Relaxed surfaces of Sc3Hf2N4 (C2/m)

Miller indices refer to the conventional cell with roughly a = 10.7 Å, b = 3.2 Å, c = 7.9 Å, beta = 120.3°. A slab's termination, or an adsorbate's site, needn't be the most stable one. Unless it was free, the lattice is the bulk crystal's, which may come from another functional.

A (31-2) slab with C added as an adsorbate (CHf8N16Sc12), relaxed in RPBE with the first 18 atoms held:
37
Lattice="7.1455 0 0 -0.0798 7.2545 0 0 0 22.0551" pbc="T T F"
N 2.156 0.736 6.247
N 6.357 2.2 6.325
N 0.687 5.109 6.312
Hf 2.694 5.951 6.31
N 4.849 6.569 6.314
Sc 7.123 0.027 6.431
Sc 1.304 2.902 6.412
Sc 5.73 4.418 6.417
Hf 4.338 1.379 6.451
N 0.007 0.016 8.61
Hf 2.093 0.758 8.567
N 4.258 1.455 8.602
N 1.398 2.917 8.612
N 5.639 4.37 8.6
Sc 0.623 5.076 8.645
Sc 6.413 2.18 8.651
Hf 3.567 3.564 8.696
Sc 4.96 6.545 8.663
Sc 4.319 1.471 10.904
N 6.411 2.164 10.944
Hf 1.364 2.935 10.927
N 3.525 3.642 10.945
Sc 5.664 4.352 10.901
Sc 7.022 7.243 10.897
N 0.675 5.07 10.983
Hf 2.845 5.761 10.985
N 4.908 6.532 10.958
Sc 6.38 2.169 13.148
Sc 3.571 3.604 13.15
Hf 0.617 5.078 13.12
N 2.767 5.861 13.147
Sc 4.94 6.544 13.141
N 4.225 1.419 13.231
C 1.401 2.883 13.238
N 5.696 4.368 13.223
N -0.04 7.22 13.244
Hf 2.128 0.773 13.32
